Relaxed point defects in ZnAl (R-3m)

Each is one defect in a periodic cell, named by the atoms that it adds and removes. Nearby atoms may have rearranged, and its site needn't be the most stable one. Unless it was free, the lattice is the bulk crystal's, which may come from another functional.

One interstitial H atom (Al18HZn18), relaxed in r2SCAN with the lattice free:
37
Lattice="4.3227 -7.215 -0.0511 0 -14.43 -0.1022 8.6454 -8.0809 -8.9235" pbc="T T T"
Al 11.534 -25.713 -7.917
Al 8.659 -20.919 -7.879
Al 11.525 -20.919 -7.879
Al 10.092 -18.511 -7.859
Al 8.641 -16.101 -7.848
Al 11.544 -16.101 -7.848
Al 10.092 -13.705 -7.84
Al 8.651 -11.283 -7.815
Al 10.092 -23.303 -7.75
Zn 7.209 -20.092 -5.669
Zn 8.618 -22.468 -5.633
Zn 5.769 -17.704 -5.623
Zn 8.659 -17.684 -5.646
Zn 7.243 -15.253 -5.582
Zn 5.769 -12.871 -5.603
Zn 8.652 -12.877 -5.618
Zn 7.202 -10.469 -5.595
Zn 5.769 -8.066 -5.583
Zn 7.193 -21.654 -3.512
Zn 5.769 -19.245 -3.527
Zn 4.355 -16.863 -3.513
Zn 7.184 -16.863 -3.513
Zn 4.328 -12.038 -3.453
Zn 7.21 -12.038 -3.453
Zn 5.769 -14.429 -3.447
Zn 5.769 -9.624 -3.427
Zn 4.346 -7.224 -3.41
Al 4.336 -18.429 -1.29
Al 2.991 -16.068 -1.315
Al 1.447 -13.546 -1.287
Al 4.225 -8.853 -1.264
Al 4.318 -13.61 -1.246
Al 2.88 -11.214 -1.239
Al 1.447 -8.804 -1.211
Al 2.898 -6.395 -1.195
Al 1.447 -3.987 -1.188
H 1.447 -15.285 -0.714
